Relaxed crystal structures

Ge2Sb2Te5 (P3m1), relaxed in r2SCAN+rVV10:
{"group": "P3m1", "cell": {"a": 4.234, "c": 17.417}, "sites": [["Te", "1a", 0, 0, 0], ["Ge", "1b", "1/3", "2/3", 0.0993], ["Te", "1c", "2/3", "1/3", 0.1938], ["Sb", "1a", 0, 0, 0.3117], ["Te", "1b", "1/3", "2/3", 0.4093], ["Te", "1c", "2/3", "1/3", 0.5815], ["Ge", "1a", 0, 0, 0.6622], ["Te", "1b", "1/3", "2/3", 0.7858], ["Sb", "1c", "2/3", "1/3", 0.8858]]}

Bi2Ge2Te5 (P3m1), relaxed in r2SCAN+rVV10:
{"group": "P3m1", "cell": {"a": 4.29, "c": 17.62}, "sites": [["Te", "1a", 0, 0, 0], ["Ge", "1b", "1/3", "2/3", 0.0969], ["Te", "1c", "2/3", "1/3", 0.1888], ["Bi", "1a", 0, 0, 0.3112], ["Te", "1b", "1/3", "2/3", 0.4105], ["Te", "1c", "2/3", "1/3", 0.5797], ["Ge", "1a", 0, 0, 0.6577], ["Te", "1b", "1/3", "2/3", 0.7802], ["Bi", "1c", "2/3", "1/3", 0.8822]]}

Bi2Sn2Te5 (P3m1), relaxed in r2SCAN+rVV10:
{"group": "P3m1", "cell": {"a": 4.415, "c": 17.94}, "sites": [["Te", "1a", 0, 0, 0], ["Sn", "1b", "1/3", "2/3", 0.1059], ["Te", "1c", "2/3", "1/3", 0.2061], ["Bi", "1a", 0, 0, 0.3231], ["Te", "1b", "1/3", "2/3", 0.4167], ["Te", "1c", "2/3", "1/3", 0.5777], ["Sn", "1a", 0, 0, 0.6637], ["Te", "1b", "1/3", "2/3", 0.7919], ["Bi", "1c", "2/3", "1/3", 0.8888]]}

Pb2Bi2Te5 (P3m1), relaxed in r2SCAN+rVV10:
{"group": "P3m1", "cell": {"a": 4.463, "c": 18.138}, "sites": [["Te", "1a", 0, 0, 0], ["Pb", "1b", "1/3", "2/3", 0.1126], ["Te", "1c", "2/3", "1/3", 0.2145], ["Bi", "1a", 0, 0, 0.3302], ["Te", "1b", "1/3", "2/3", 0.4209], ["Te", "1c", "2/3", "1/3", 0.5726], ["Pb", "1a", 0, 0, 0.6612], ["Te", "1b", "1/3", "2/3", 0.7991], ["Bi", "1c", "2/3", "1/3", 0.8936]]}

Bi2Ge2Te5 (P3m1), relaxed in r2SCAN:
{"group": "P3m1", "cell": {"a": 4.301, "c": 18.219}, "sites": [["Te", "1a", 0, 0, 0], ["Bi", "1b", "1/3", "2/3", 0.099], ["Te", "1c", "2/3", "1/3", 0.2119], ["Bi", "1a", 0, 0, 0.3305], ["Te", "1b", "1/3", "2/3", 0.4265], ["Te", "1c", "2/3", "1/3", 0.6025], ["Ge", "1a", 0, 0, 0.6773], ["Te", "1b", "1/3", "2/3", 0.8017], ["Ge", "1c", "2/3", "1/3", 0.8776]]}

Ge2Sb2Te5 (P3m1), relaxed in r2SCAN:
{"group": "P3m1", "cell": {"a": 4.243, "c": 18.033}, "sites": [["Te", "1a", 0, 0, 0], ["Sb", "1b", "1/3", "2/3", 0.0971], ["Te", "1c", "2/3", "1/3", 0.207], ["Sb", "1a", 0, 0, 0.3212], ["Te", "1b", "1/3", "2/3", 0.4159], ["Te", "1c", "2/3", "1/3", 0.5946], ["Ge", "1a", 0, 0, 0.6715], ["Te", "1b", "1/3", "2/3", 0.7984], ["Ge", "1c", "2/3", "1/3", 0.8767]]}

Ge2Sb2Te5 (P3m1), relaxed in rev-vdW-DF2:
{"group": "P3m1", "cell": {"a": 4.267, "c": 17.341}, "sites": [["Te", "1a", 0, 0, 0], ["Sb", "1b", "1/3", "2/3", 0.1024], ["Te", "1c", "2/3", "1/3", 0.2148], ["Sb", "1a", 0, 0, 0.3351], ["Te", "1b", "1/3", "2/3", 0.4342], ["Te", "1c", "2/3", "1/3", 0.59], ["Ge", "1a", 0, 0, 0.6721], ["Te", "1b", "1/3", "2/3", 0.7963], ["Ge", "1c", "2/3", "1/3", 0.8797]]}

Sn2Sb2Te5 (P3m1), relaxed in rev-vdW-DF2:
{"group": "P3m1", "cell": {"a": 4.391, "c": 17.665}, "sites": [["Te", "1a", 0, 0, 0], ["Sb", "1b", "1/3", "2/3", 0.0983], ["Te", "1c", "2/3", "1/3", 0.2036], ["Sb", "1a", 0, 0, 0.3197], ["Te", "1b", "1/3", "2/3", 0.4129], ["Te", "1c", "2/3", "1/3", 0.5592], ["Sn", "1a", 0, 0, 0.6505], ["Te", "1b", "1/3", "2/3", 0.7809], ["Sn", "1c", "2/3", "1/3", 0.8741]]}
